Relaxed structures: Cmc21 Sr2Nb2O7(010) on Cmcm Al2TiO5(010)

3 cells of Sr2Nb2O7(010) on 2 of Al2TiO5(010), with [10-1] along [100]; the film is strained by +3.5% and −1.5% in the plane and −0.5% along its normal. The learned potential PET-MAD placed the film on the substrate, for up to three pairs of terminations. DFT then relaxed up to 6 Å on each side of the interface, with the rest of the substrate held and the rest of the film rigid, and the same atoms of each slab alone.

The interface (32 Al, 24 Nb, 164 O, 24 Sr and 16 Ti atoms), relaxed in r2SCAN+rVV10:
260
Lattice="7.1802 0 0 0 9.6411 0 0 0 57.6" pbc="T T F"
O 3.589 0.972 6.735
O 7.179 0.972 6.735
O 3.586 3.851 6.732
O 7.177 3.851 6.732
Ti 3.589 2.413 7.757
Ti 7.179 2.413 7.757
Al 3.589 5.256 7.809
Al 7.179 5.256 7.809
Al 0 9.207 7.812
Al 3.59 9.207 7.812
O 1.794 5.519 8.002
O 5.384 5.519 8.002
O 1.795 8.951 8.007
O 5.385 8.951 8.007
O 3.589 7.234 8.457
O 7.179 7.234 8.457
O 1.794 2.412 8.694
O 5.384 2.412 8.694
O 3.589 0.617 9.319
O 7.179 0.617 9.319
O 3.589 4.205 9.316
O 7.179 4.205 9.316
Ti 1.795 7.231 9.277
Ti 5.385 7.231 9.277
Al 1.793 0.648 9.688
Al 5.384 0.648 9.688
Al 1.793 4.171 9.688
Al 5.383 4.171 9.688
O 1.794 5.931 10.549
O 5.384 5.931 10.549
O 1.793 8.529 10.551
O 5.383 8.529 10.551
O 1.794 1.138 11.423
O 5.384 1.138 11.423
O 1.794 3.681 11.422
O 5.384 3.681 11.422
Al 1.795 5.361 12.297
Al 5.385 5.361 12.297
Al 1.795 9.101 12.297
Al 5.385 9.101 12.297
Ti 1.795 2.41 12.713
Ti 5.385 2.41 12.713
O 0 5.46 12.734
O 3.59 5.46 12.734
O 0 9.002 12.734
O 3.59 9.002 12.734
O 1.795 7.231 13.176
O 5.385 7.231 13.176
O 0 2.41 13.463
O 3.59 2.41 13.463
O 1.795 0.639 13.905
O 5.385 0.639 13.905
O 1.795 4.182 13.905
O 5.385 4.182 13.905
Ti 0 7.231 13.926
Ti 3.59 7.231 13.926
Al 0 0.54 14.342
Al 3.59 0.54 14.342
Al 0 4.28 14.342
Al 3.59 4.28 14.342
O 0 5.948 15.236
O 3.59 5.948 15.236
O 0 8.514 15.236
O 3.59 8.514 15.236
O 0 1.127 16.067
O 3.59 1.127 16.067
O 0 3.693 16.067
O 3.59 3.693 16.067
Al 0 5.361 16.961
Al 3.59 5.361 16.961
Al 0 9.101 16.961
Al 3.59 9.101 16.961
Ti 0 2.41 17.377
Ti 3.59 2.41 17.377
O 1.795 5.46 17.398
O 5.385 5.46 17.398
O 1.795 9.002 17.398
O 5.385 9.002 17.398
O 0 7.231 17.84
O 3.59 7.231 17.84
O 1.795 2.41 18.127
O 5.385 2.41 18.127
O 0 0.639 18.569
O 3.59 0.639 18.569
O 0 4.182 18.569
O 3.59 4.182 18.569
Ti 1.795 7.231 18.59
Ti 5.385 7.231 18.59
Al 1.795 0.54 19.005
Al 5.385 0.54 19.005
Al 1.795 4.28 19.005
Al 5.385 4.28 19.005
O 1.79 5.951 19.882
O 5.389 5.955 19.895
O 1.811 8.509 19.871
O 5.372 8.509 19.873
O 5.369 1.131 20.726
O 1.811 1.125 20.762
O 1.736 3.719 20.799
O 5.435 3.714 20.764
Al 5.448 5.416 21.642
Al 1.734 5.456 21.61
Al 1.812 9.021 21.588
Al 5.369 9.033 21.588
O 0.006 9.009 21.912
Ti 5.418 2.406 22.035
O 3.563 5.355 21.992
O 3.585 9 21.974
Ti 1.756 2.413 22.07
O 0.016 5.52 22.087
O 1.822 7.24 22.553
O 5.354 7.195 22.555
O 7.172 2.224 22.811
O 3.595 2.447 22.816
O 5.358 0.642 23.199
O 1.829 0.633 23.308
Al 7.172 0.434 23.396
O 5.44 4.107 23.358
Ti 0.002 7.234 23.42
Ti 3.583 7.153 23.407
Al 3.611 0.396 23.519
O 1.721 4.016 23.518
Al 3.584 4.267 23.452
Al 7.118 4.334 24.142
O 3.569 5.72 24.495
O 3.713 8.557 24.501
O 7.083 8.687 24.457
O 0.08 6.023 24.685
O 7.017 3.796 25.923
O 4.841 0.893 26.242
O 2.361 7.269 26.359
Sr 2.263 4.914 26.503
O 2.474 2.448 26.614
Sr 4.746 8.068 26.69
O 4.828 5.578 26.825
O 7.134 8.788 27.017
Sr 0.015 1.541 27.12
Nb 3.725 1.53 27.543
Nb 6.137 4.664 27.562
Nb 1.346 7.899 27.695
O 5.186 2.97 27.946
O 0.396 6.038 27.893
O 2.687 9.507 27.903
O 0.623 3.483 28.899
O 5.455 0.401 28.988
O 3.09 6.916 28.984
O 3.066 2.005 29.49
O 5.451 5.163 29.468
O 0.695 8.323 29.618
Nb 1.576 2.914 30.375
Nb 3.966 6.14 30.383
Nb 6.37 9.327 30.412
O 0.548 1.234 30.613
Sr 5.156 2.912 30.554
O 2.877 4.494 30.593
Sr 0.343 6.097 30.592
O 5.322 7.669 30.646
Sr 2.794 9.352 30.56
O 5.204 0.528 31.728
O 0.417 3.742 31.728
O 2.81 6.955 31.728
O 2.809 2.143 32.166
O 5.203 5.356 32.166
O 0.416 8.57 32.166
Sr 0.368 1.328 33.315
O 5.309 2.861 33.256
Sr 2.761 4.542 33.315
O 0.522 6.075 33.256
Sr 5.155 7.756 33.315
O 2.915 9.288 33.256
Nb 3.984 1.353 33.503
Nb 6.378 4.567 33.503
Nb 1.591 7.781 33.503
O 5.456 0.35 34.395
O 0.669 3.563 34.395
O 3.062 6.777 34.395
O 3.047 1.967 34.939
O 5.44 5.181 34.939
O 0.653 8.395 34.939
O 0.415 1.325 35.961
O 2.809 4.539 35.961
O 5.202 7.752 35.961
Nb 1.416 3.038 36.255
Nb 3.809 6.251 36.255
Nb 6.203 9.465 36.255
O 4.957 0.672 37.264
O 0.171 3.886 37.264
O 2.564 7.099 37.264
Sr 4.823 3.16 37.414
Sr 0.036 6.373 37.414
Sr 2.429 9.587 37.414
O 2.441 2.375 37.663
O 4.835 5.589 37.663
O 0.048 8.803 37.663
O 6.034 2.374 39.49
O 1.247 5.587 39.49
O 3.64 8.801 39.49
Sr 1.234 3.154 39.738
Sr 3.628 6.367 39.738
Sr 6.021 9.581 39.738
O 1.367 0.666 39.888
O 3.76 3.88 39.888
O 6.154 7.093 39.888
Nb 5 3.023 40.898
Nb 0.213 6.237 40.898
Nb 2.607 9.45 40.898
O 4.002 1.326 41.193
O 6.396 4.54 41.193
O 1.609 7.753 41.193
O 6.633 1.975 42.219
O 1.846 5.189 42.219
O 4.239 8.402 42.219
O 1.863 0.35 42.76
O 4.257 3.564 42.76
O 6.65 6.777 42.76
Nb 0.4 1.363 43.651
Nb 2.793 4.576 43.651
Nb 5.187 7.79 43.651
Sr 3.956 1.327 43.838
Sr 6.349 4.54 43.838
Sr 1.563 7.754 43.838
O 1.717 2.862 43.896
O 4.11 6.076 43.896
O 6.503 9.29 43.896
O 6.4 2.135 44.992
O 1.614 5.349 44.992
O 4.007 8.562 44.992
O 1.613 0.536 45.431
O 4.006 3.75 45.431
O 6.399 6.963 45.431
O 4.111 1.251 46.534
O 6.505 4.465 46.534
O 1.718 7.678 46.534
Sr 1.566 2.905 46.611
Sr 3.96 6.118 46.611
Sr 6.353 9.332 46.611
Nb 5.178 2.91 46.758
Nb 0.391 6.123 46.758
Nb 2.784 9.337 46.758
O 6.65 1.95 47.655
O 1.863 5.164 47.655
O 4.256 8.378 47.655
O 1.887 0.365 48.21
O 4.281 3.579 48.21
O 6.674 6.792 48.21
O 1.522 2.982 49.241
O 3.915 6.196 49.241
O 6.309 9.409 49.241
Nb 0.138 1.498 49.608
Nb 2.532 4.712 49.608
Nb 4.925 7.925 49.608
Sr 3.541 1.592 50.181
Sr 5.934 4.805 50.181
Sr 1.147 8.019 50.181
O 6.016 2.366 50.498
O 1.229 5.58 50.498
O 3.623 8.794 50.498
O 1.226 0.746 50.862
O 3.619 3.959 50.862
O 6.012 7.173 50.862

The strained slab of Cmc21 Sr2Nb2O7(010) alone (24 Nb, 84 O and 24 Sr atoms), relaxed in r2SCAN+rVV10:
132
Lattice="7.1802 0 0 0 9.6411 0 0 0 38.4" pbc="T T F"
O 4.851 0.692 6.916
O 0.064 3.906 6.915
O 2.458 7.12 6.915
O 2.475 2.308 7.288
O 4.868 5.521 7.288
O 0.082 8.735 7.288
Sr 7.173 1.532 7.58
Sr 2.385 4.746 7.578
Sr 4.779 7.96 7.579
Nb 3.772 1.434 8.181
Nb 6.165 4.647 8.18
Nb 1.379 7.861 8.18
O 5.15 2.926 8.549
O 0.363 6.14 8.548
O 2.756 9.354 8.548
O 5.483 0.332 9.581
O 0.696 3.546 9.581
O 3.089 6.76 9.581
O 3.07 1.915 10.124
O 5.463 5.129 10.124
O 0.677 8.343 10.124
Nb 1.608 2.867 11.025
Nb 4.001 6.081 11.025
Nb 6.394 9.294 11.025
O 0.541 1.21 11.246
Sr 5.175 2.864 11.174
O 2.935 4.423 11.246
Sr 0.387 6.077 11.173
O 5.328 7.637 11.246
Sr 2.78 9.291 11.174
O 5.22 0.49 12.35
O 0.433 3.704 12.35
O 2.827 6.918 12.35
O 2.826 2.105 12.788
O 5.219 5.319 12.788
O 0.433 8.533 12.788
Sr 0.384 1.291 13.937
O 5.325 2.823 13.878
Sr 2.778 4.504 13.937
O 0.538 6.037 13.878
Sr 5.171 7.718 13.937
O 2.932 9.251 13.878
Nb 4.001 1.316 14.125
Nb 6.394 4.529 14.125
Nb 1.607 7.743 14.125
O 5.472 0.312 15.017
O 0.685 3.526 15.017
O 3.079 6.739 15.017
O 3.063 1.93 15.561
O 5.457 5.143 15.561
O 0.67 8.357 15.561
O 0.432 1.287 16.583
O 2.825 4.501 16.583
O 5.219 7.715 16.583
Nb 1.433 3 16.877
Nb 3.826 6.214 16.877
Nb 6.219 9.427 16.877
O 4.974 0.634 17.886
O 0.187 3.848 17.886
O 2.58 7.062 17.886
Sr 4.839 3.122 18.037
Sr 0.052 6.336 18.037
Sr 2.446 9.549 18.037
O 2.458 2.337 18.285
O 4.851 5.551 18.285
O 0.065 8.765 18.285
O 6.05 2.336 20.112
O 1.263 5.55 20.112
O 3.657 8.763 20.112
Sr 1.251 3.116 20.36
Sr 3.644 6.33 20.36
Sr 6.038 9.543 20.36
O 1.384 0.628 20.51
O 3.777 3.842 20.51
O 6.17 7.056 20.51
Nb 5.017 2.985 21.52
Nb 0.23 6.199 21.52
Nb 2.623 9.413 21.52
O 4.019 1.288 21.815
O 6.412 4.502 21.815
O 1.625 7.716 21.815
O 6.649 1.937 22.841
O 1.862 5.151 22.841
O 4.256 8.365 22.841
O 1.88 0.312 23.382
O 4.273 3.526 23.382
O 6.667 6.74 23.382
Nb 0.416 1.325 24.273
Nb 2.81 4.538 24.273
Nb 5.203 7.752 24.273
Sr 3.973 1.289 24.46
O 1.733 2.825 24.518
Sr 6.366 4.503 24.46
O 4.127 6.038 24.518
Sr 1.579 7.716 24.46
O 6.52 9.252 24.518
O 6.417 2.097 25.614
O 1.63 5.311 25.614
O 4.023 8.525 25.614
O 1.629 0.498 26.053
O 4.023 3.712 26.053
O 6.416 6.926 26.053
O 4.128 1.213 27.156
Sr 1.583 2.867 27.233
O 6.521 4.427 27.156
Sr 3.976 6.08 27.233
O 1.734 7.641 27.156
Sr 6.37 9.294 27.233
Nb 5.194 2.872 27.38
Nb 0.407 6.086 27.38
Nb 2.801 9.3 27.38
O 6.666 1.913 28.277
O 1.879 5.126 28.277
O 4.273 8.34 28.277
O 1.904 0.327 28.832
O 4.297 3.541 28.832
O 6.691 6.755 28.832
O 1.539 2.944 29.863
O 3.932 6.158 29.863
O 6.325 9.372 29.863
Nb 0.155 1.46 30.23
Nb 2.548 4.674 30.23
Nb 4.942 7.888 30.23
Sr 3.557 1.554 30.803
Sr 5.951 4.768 30.803
Sr 1.164 7.981 30.803
O 6.033 2.329 31.12
O 1.246 5.542 31.12
O 3.639 8.756 31.12
O 1.242 0.708 31.484
O 3.636 3.922 31.484
O 6.029 7.136 31.484
